Relaxed structures: P213 RuSi(100) on R-3m MgAl2Se4(0001)

3 cells of RuSi(100) on 5 of MgAl2Se4(0001), with [011] along [10-10]; the film is strained by +0.9% and −2.9% in the plane and +1.4% along its normal. The learned potential PET-MAD placed the film on the substrate, for up to three pairs of terminations. DFT then relaxed up to 6 Å on each side of the interface, with the rest of the substrate held and the rest of the film rigid, and the same atoms of each slab alone.

The interface (20 Al, 10 Mg, 60 Ru, 40 Se and 60 Si atoms), relaxed in r2SCAN+rVV10:
190
Lattice="0 6.7102 0 -9.6854 -3.3551 0 0 0 60.48" pbc="T T F"
Se -7.745 -2.251 6.704
Se -9.682 1.104 6.704
Se -5.808 1.104 6.704
Se -1.934 1.104 6.704
Se -3.871 4.459 6.704
Al -9.683 -1.133 7.763
Al -5.809 -1.133 7.763
Al -7.746 2.222 7.763
Al -3.872 2.222 7.763
Al -1.935 5.577 7.763
Se -5.81 -1.119 10.047
Se -7.747 2.236 10.047
Se -3.873 2.236 10.047
Se 0.001 2.236 10.047
Se -1.936 5.591 10.047
Mg -7.748 -2.237 11.481
Mg -5.811 1.118 11.481
Mg -1.937 1.118 11.481
Mg -3.874 4.473 11.481
Mg 0 4.473 11.481
Se -7.748 0 12.913
Se -3.874 0 12.913
Se 0 0 12.913
Se -5.811 3.355 12.913
Se -1.937 3.355 12.913
Al -7.748 0 15.198
Al -3.874 0 15.198
Al 0 0 15.198
Al -5.811 3.355 15.198
Al -1.937 3.355 15.198
Se -7.748 -2.237 16.25
Se -5.811 1.118 16.25
Se -1.937 1.118 16.25
Se -3.874 4.473 16.25
Se 0 4.474 16.25
Se -7.748 0 19.569
Se -3.874 0 19.569
Se 0 0 19.569
Se -5.811 3.355 19.569
Se -1.937 3.355 19.569
Al -7.748 -2.237 20.621
Al -5.811 1.118 20.621
Al -1.937 1.118 20.621
Al -3.874 4.473 20.621
Al 0 4.473 20.621
Se -7.748 -2.237 22.905
Se -5.811 1.118 22.905
Se -1.937 1.118 22.905
Se -3.874 4.473 22.905
Se 0 4.474 22.905
Mg -7.748 0 24.338
Mg -3.874 0 24.338
Mg 0 0 24.338
Mg -5.811 3.355 24.338
Mg -1.937 3.355 24.338
Se -9.667 -1.128 25.738
Se -3.876 2.236 25.728
Se -1.933 5.595 25.709
Se -5.823 -1.136 25.782
Se -7.747 2.248 25.899
Al -3.844 2.198 28.006
Al -0.021 2.238 28.016
Al -1.974 5.589 27.982
Al -5.766 -1.152 28.069
Al -7.734 2.23 28.202
Se -1.921 3.366 28.995
Se -7.745 -0.063 29.127
Se -3.859 -0.011 29.055
Se -0.124 0.023 29.138
Se -5.669 3.325 29.202
Ru -7.591 0.007 31.645
Ru -1.095 0.02 31.612
Ru -4.488 3.356 31.661
Si -2.233 2.218 31.835
Si -5.449 -1.136 31.892
Si -8.64 2.199 31.916
Si -2.871 5.098 32.445
Si -9.34 -1.587 32.466
Si -6.121 1.748 32.504
Ru -3.825 0.601 32.712
Ru -7.12 3.974 32.743
Ru -0.625 3.958 32.714
Ru -6.14 -0.242 34.036
Si -1.885 0.655 34.035
Ru -9.388 3.1 34.039
Ru -2.928 3.11 33.996
Si -5.124 4.013 34.039
Si -8.351 0.647 34.059
Si -7.74 -2.107 34.942
Si -4.49 1.25 34.921
Si -1.28 4.605 34.919
Ru -3.664 -1.039 35.079
Ru -6.902 2.316 35.088
Ru -0.452 2.32 35.081
Ru -7.765 -0.152 36.326
Ru -1.31 -0.147 36.322
Ru -4.535 3.204 36.314
Si -5.569 -1.052 36.467
Si -8.807 2.304 36.468
Si -2.348 2.307 36.469
Si -9.389 -1.633 37.289
Si -6.161 1.722 37.289
Si -2.933 5.077 37.289
Ru -3.785 0.634 37.443
Ru -7.013 3.989 37.443
Ru -0.556 3.989 37.443
Ru -6.181 -0.226 38.684
Ru -9.41 3.129 38.684
Ru -2.953 3.129 38.684
Si -8.369 0.669 38.876
Si -1.912 0.669 38.876
Si -5.141 4.025 38.876
Si -7.778 -2.107 39.671
Si -4.549 1.248 39.671
Si -1.321 4.603 39.671
Ru -3.694 -1.017 39.827
Ru -6.922 2.338 39.827
Ru -0.465 2.338 39.827
Ru -7.754 -0.161 41.069
Ru -1.297 -0.161 41.069
Ru -4.526 3.194 41.069
Si -5.565 -1.055 41.256
Si -8.794 2.3 41.256
Si -2.337 2.3 41.256
Si -9.389 -1.633 42.057
Si -6.161 1.722 42.057
Si -2.933 5.077 42.057
Ru -3.785 0.634 42.211
Ru -7.013 3.989 42.211
Ru -0.556 3.989 42.211
Ru -6.181 -0.226 43.452
Ru -9.41 3.129 43.452
Ru -2.953 3.129 43.452
Si -8.369 0.669 43.644
Si -1.912 0.669 43.644
Si -5.141 4.025 43.644
Si -7.778 -2.107 44.439
Si -4.549 1.248 44.439
Si -1.321 4.603 44.439
Ru -3.694 -1.017 44.595
Ru -6.922 2.338 44.595
Ru -0.465 2.338 44.595
Ru -7.754 -0.161 45.837
Ru -1.297 -0.161 45.837
Ru -4.526 3.194 45.837
Si -5.565 -1.055 46.024
Si -8.794 2.3 46.024
Si -2.337 2.3 46.024
Si -9.389 -1.633 46.825
Si -6.161 1.722 46.825
Si -2.933 5.077 46.825
Ru -3.785 0.634 46.979
Ru -7.013 3.989 46.979
Ru -0.556 3.989 46.979
Ru -6.181 -0.226 48.22
Ru -9.41 3.129 48.22
Ru -2.953 3.129 48.22
Si -8.369 0.669 48.412
Si -1.912 0.669 48.412
Si -5.141 4.025 48.412
Si -7.776 -2.104 49.201
Si -4.548 1.251 49.201
Si -1.319 4.606 49.201
Ru -3.683 -1.03 49.356
Ru -6.912 2.325 49.356
Ru -0.455 2.325 49.356
Ru -7.762 -0.136 50.595
Ru -1.305 -0.136 50.595
Ru -4.534 3.219 50.595
Si -5.577 -1.026 50.761
Si -8.806 2.329 50.761
Si -2.349 2.329 50.761
Si -9.377 -1.629 51.621
Ru -3.824 0.665 51.625
Si -6.149 1.726 51.621
Ru -7.052 4.02 51.625
Ru -0.595 4.02 51.625
Si -2.92 5.081 51.621
Ru -6.202 -0.33 52.98
Ru -9.43 3.026 52.98
Ru -2.973 3.026 52.98
Si -8.348 0.746 53.131
Si -1.891 0.746 53.131
Si -5.12 4.101 53.131
Si -7.767 -2.109 53.859
Ru -3.455 -0.952 53.867
Si -4.538 1.246 53.859
Ru -6.684 2.403 53.867
Ru -0.227 2.403 53.867
Si -1.31 4.602 53.859

The strained slab of P213 RuSi(100) alone (60 Ru and 60 Si atoms), relaxed in r2SCAN+rVV10:
120
Lattice="0 6.7102 0 -9.6854 -3.3551 0 0 0 35.84" pbc="T T F"
Ru -7.669 0.005 6.837
Ru -1.212 0.005 6.837
Ru -4.441 3.36 6.837
Si -5.478 -1.148 6.928
Si -8.707 2.207 6.928
Si -2.25 2.207 6.928
Si -9.36 -1.634 7.585
Si -6.131 1.721 7.584
Si -2.903 5.076 7.585
Ru -3.862 0.58 7.808
Ru -7.091 3.935 7.808
Ru -0.634 3.935 7.808
Ru -6.136 -0.286 9.121
Si -8.341 0.639 9.127
Si -1.885 0.639 9.127
Ru -9.365 3.069 9.121
Ru -2.908 3.069 9.121
Si -5.113 3.994 9.127
Si -7.726 -2.135 10.02
Si -4.498 1.22 10.02
Si -1.269 4.576 10.02
Ru -3.668 -1.065 10.168
Ru -6.896 2.29 10.168
Ru -0.439 2.29 10.168
Ru -7.76 -0.18 11.408
Ru -1.303 -0.18 11.408
Ru -4.531 3.175 11.408
Si -5.568 -1.085 11.561
Si -8.796 2.271 11.561
Si -2.339 2.271 11.561
Si -9.384 -1.664 12.379
Si -6.156 1.691 12.379
Si -2.927 5.046 12.379
Ru -3.78 0.603 12.532
Ru -7.008 3.958 12.532
Ru -0.551 3.958 12.532
Ru -6.176 -0.257 13.773
Ru -9.404 3.098 13.773
Ru -2.947 3.098 13.773
Si -8.364 0.638 13.965
Si -1.907 0.638 13.965
Si -5.135 3.994 13.965
Si -7.773 -2.138 14.76
Si -4.544 1.217 14.76
Si -1.316 4.572 14.76
Ru -3.689 -1.048 14.917
Ru -6.917 2.307 14.917
Ru -0.46 2.307 14.917
Ru -7.749 -0.192 16.158
Ru -1.292 -0.192 16.158
Ru -4.52 3.163 16.158
Si -5.56 -1.086 16.346
Si -8.789 2.269 16.346
Si -2.332 2.269 16.346
Si -9.384 -1.664 17.147
Si -6.156 1.691 17.147
Si -2.927 5.046 17.147
Ru -3.78 0.603 17.3
Ru -7.008 3.958 17.3
Ru -0.551 3.958 17.3
Ru -6.176 -0.257 18.541
Ru -9.404 3.098 18.541
Ru -2.947 3.098 18.541
Si -8.364 0.638 18.733
Si -1.907 0.638 18.733
Si -5.135 3.994 18.733
Si -7.773 -2.138 19.528
Si -4.544 1.217 19.528
Si -1.316 4.572 19.528
Ru -3.689 -1.048 19.685
Ru -6.917 2.307 19.685
Ru -0.46 2.307 19.685
Ru -7.749 -0.192 20.927
Ru -1.292 -0.192 20.927
Ru -4.52 3.163 20.927
Si -5.56 -1.086 21.114
Si -8.789 2.269 21.114
Si -2.332 2.269 21.114
Si -9.384 -1.664 21.915
Si -6.156 1.691 21.915
Si -2.927 5.046 21.915
Ru -3.78 0.603 22.069
Ru -7.008 3.958 22.069
Ru -0.551 3.958 22.069
Ru -6.176 -0.257 23.31
Ru -9.404 3.098 23.31
Ru -2.947 3.098 23.31
Si -8.364 0.638 23.501
Si -1.907 0.638 23.501
Si -5.135 3.994 23.501
Si -7.771 -2.135 24.291
Si -4.542 1.22 24.291
Si -1.314 4.575 24.291
Ru -3.678 -1.061 24.445
Ru -6.906 2.294 24.445
Ru -0.45 2.294 24.445
Ru -7.757 -0.167 25.684
Ru -1.3 -0.167 25.684
Ru -4.529 3.188 25.684
Si -5.572 -1.057 25.85
Si -8.801 2.298 25.85
Si -2.344 2.298 25.85
Si -9.372 -1.66 26.71
Ru -3.818 0.634 26.715
Si -6.143 1.695 26.71
Ru -7.047 3.989 26.715
Ru -0.59 3.989 26.715
Si -2.915 5.05 26.71
Ru -6.196 -0.361 28.069
Ru -9.425 2.995 28.069
Ru -2.968 2.995 28.069
Si -8.343 0.715 28.221
Si -1.886 0.715 28.221
Si -5.115 4.071 28.221
Si -7.761 -2.14 28.949
Si -4.533 1.215 28.949
Si -1.305 4.571 28.949
Ru -3.45 -0.983 28.956
Ru -6.679 2.372 28.956
Ru -0.222 2.372 28.956
